Relaxed structures: Pnma CaSnO3(100) on P-43m Cu3TaS4(110)

1 cell of CaSnO3(100) on 1 of Cu3TaS4(110), with [001] along [001]; the film is strained by −1.1% and −2.3% in the plane and +1.3% along its normal. The learned potential PET-MAD placed the film on the substrate, for up to three pairs of terminations. DFT then relaxed up to 6 Å on each side of the interface, with the rest of the substrate held and the rest of the film rigid, and the same atoms of each slab alone.

The interface (14 Ca, 15 Cu, 42 O, 20 S, 14 Sn and 5 Ta atoms), relaxed in r2SCAN+rVV10:
110
Lattice="5.4481 0 0 0 7.7047 0 0 0 53.76" pbc="T T F"
S 4.171 4.212 7.414
Cu 2.97 6 7.865
Ta 2.741 3.852 9.23
S 1.366 2.035 9.273
Cu 0.016 3.923 9.328
S 1.402 5.798 9.415
S 4.036 3.804 11.146
Cu 2.653 1.918 11.19
Cu 2.778 5.724 11.266
S 4.054 7.703 11.265
Cu 0 0 13.144
Ta 2.724 0 13.144
S 1.391 1.885 13.144
S 1.391 5.819 13.144
S 4.057 0 15.03
Cu 2.724 1.926 15.07
S 4.057 3.852 15.111
Cu 2.724 5.779 15.07
S 1.391 1.967 16.997
Cu 0 3.852 16.997
Ta 2.724 3.852 16.997
S 1.391 5.738 16.997
Cu 2.724 1.926 18.923
S 4.057 3.852 18.882
Cu 2.724 5.779 18.923
S 4.057 0 18.964
Cu 0 0 20.849
Ta 2.724 0 20.849
S 1.391 1.885 20.849
S 1.391 5.819 20.849
Cu 2.849 5.663 22.663
S 4.059 7.694 22.74
Cu 2.594 1.905 22.86
S 3.928 3.718 22.855
Cu 0.067 3.834 24.345
S 1.427 5.775 24.375
S 1.28 2 24.693
Ta 2.646 3.891 24.951
Cu 3.058 6.664 25.663
S 4.569 5.035 26.11
O 2.301 0.137 27.049
O 2.187 3.697 26.989
Ca 1.204 5.808 27.799
O 4.435 1.973 27.894
Ca 1.214 1.932 28.182
Sn 3.835 3.902 28.234
Sn 3.805 0.093 28.34
O 3.27 5.844 28.687
O 0.157 7.38 29.166
O 0.118 4.315 29.258
O 2.806 3.452 29.933
O 2.808 0.512 30.013
O 0.485 1.961 30.729
Ca 3.873 5.784 30.843
Sn 1.098 0.065 31.019
Sn 1.107 3.865 31
O 1.632 5.822 31.281
Ca 3.759 1.997 31.432
O 4.909 4.274 32.203
O 4.9 7.34 32.19
O 2.162 0.461 32.761
O 2.163 3.474 32.762
Ca 1.014 5.82 33.582
O 4.409 1.967 33.682
Sn 3.821 0.041 33.916
Sn 3.822 3.893 33.917
O 3.235 5.82 34.151
Ca 1.181 1.967 34.252
O 0.032 4.312 35.072
O 0.033 7.327 35.071
O 2.757 0.459 35.64
O 2.757 3.475 35.64
Ca 3.905 5.82 36.459
O 0.51 1.967 36.56
Sn 1.097 0.041 36.794
Sn 1.097 3.893 36.796
O 1.684 5.819 37.03
Ca 3.737 1.967 37.13
O 4.887 4.313 37.949
O 4.887 7.326 37.95
O 2.162 0.461 38.517
O 2.163 3.474 38.518
Ca 1.014 5.82 39.338
O 4.409 1.967 39.438
Sn 3.821 0.041 39.672
Sn 3.822 3.893 39.673
O 3.235 5.82 39.907
Ca 1.181 1.967 40.008
O 0.032 4.312 40.828
O 0.033 7.327 40.827
O 2.733 0.466 41.387
O 2.733 3.47 41.387
Ca 3.879 5.82 42.148
O 0.517 1.967 42.385
Sn 1.095 0.024 42.568
Sn 1.095 3.91 42.569
O 1.687 5.819 42.841
Ca 3.706 1.967 42.892
O 4.79 4.276 43.56
O 4.79 7.362 43.561
O 2.122 0.428 44.339
O 2.122 3.506 44.339
O 4.072 1.966 45.339
Sn 3.868 3.992 45.331
Ca 0.991 5.821 45.295
Sn 3.868 7.646 45.331
Ca 0.912 1.968 45.774
O 3.142 5.819 45.795
O 0.071 4.044 46.373
O 0.071 7.595 46.373

The strained slab of Pnma CaSnO3(100) alone (14 Ca, 42 O and 14 Sn atoms), relaxed in r2SCAN+rVV10:
70
Lattice="5.4481 0 0 0 7.7047 0 0 0 33.6" pbc="T T F"
O 2.106 0.202 7.228
O 2.106 3.757 7.228
O 4.464 1.979 7.815
Ca 1.256 5.832 7.801
O 3.559 5.832 8.245
Sn 3.754 0.149 8.267
Ca 1.18 1.98 8.292
Sn 3.754 3.81 8.267
O 0.052 4.294 9.256
O 0.052 7.37 9.256
O 2.838 0.433 10.036
O 2.838 3.526 10.036
O 0.492 1.979 10.749
Ca 3.927 5.832 10.697
Sn 1.083 0.071 11.025
Sn 1.084 3.888 11.026
O 1.66 5.832 11.21
Ca 3.746 1.98 11.45
O 4.895 4.33 12.207
O 4.895 7.334 12.206
O 2.147 0.473 12.766
O 2.147 3.486 12.767
Ca 0.998 5.832 13.587
O 4.393 1.979 13.687
Sn 3.806 0.053 13.921
Sn 3.807 3.905 13.922
O 3.219 5.832 14.157
Ca 1.166 1.979 14.257
O 0.017 4.324 15.077
O 0.017 7.339 15.076
O 2.742 0.471 15.646
O 2.741 3.487 15.645
Ca 3.89 5.832 16.464
O 0.495 1.979 16.565
Sn 1.082 0.053 16.799
Sn 1.082 3.905 16.801
O 1.669 5.831 17.035
Ca 3.722 1.979 17.135
O 4.872 4.325 17.954
O 4.871 7.338 17.956
O 2.147 0.473 18.522
O 2.147 3.486 18.523
Ca 0.998 5.832 19.343
O 4.393 1.979 19.443
Sn 3.806 0.053 19.677
Sn 3.807 3.905 19.679
O 3.219 5.832 19.913
Ca 1.166 1.979 20.013
O 0.017 4.324 20.833
O 0.017 7.339 20.832
O 2.718 0.478 21.392
O 2.718 3.482 21.392
Ca 3.863 5.832 22.153
O 0.502 1.979 22.39
Sn 1.08 0.036 22.573
Sn 1.08 3.922 22.574
O 1.672 5.832 22.846
Ca 3.691 1.979 22.897
O 4.774 4.288 23.566
O 4.775 7.374 23.567
O 2.107 0.44 24.344
O 2.107 3.518 24.344
O 4.057 1.978 25.344
Sn 3.853 4.004 25.336
Ca 0.976 5.833 25.3
Sn 3.853 7.658 25.336
Ca 0.897 1.98 25.779
O 3.126 5.831 25.8
O 0.056 4.056 26.378
O 0.056 7.607 26.379
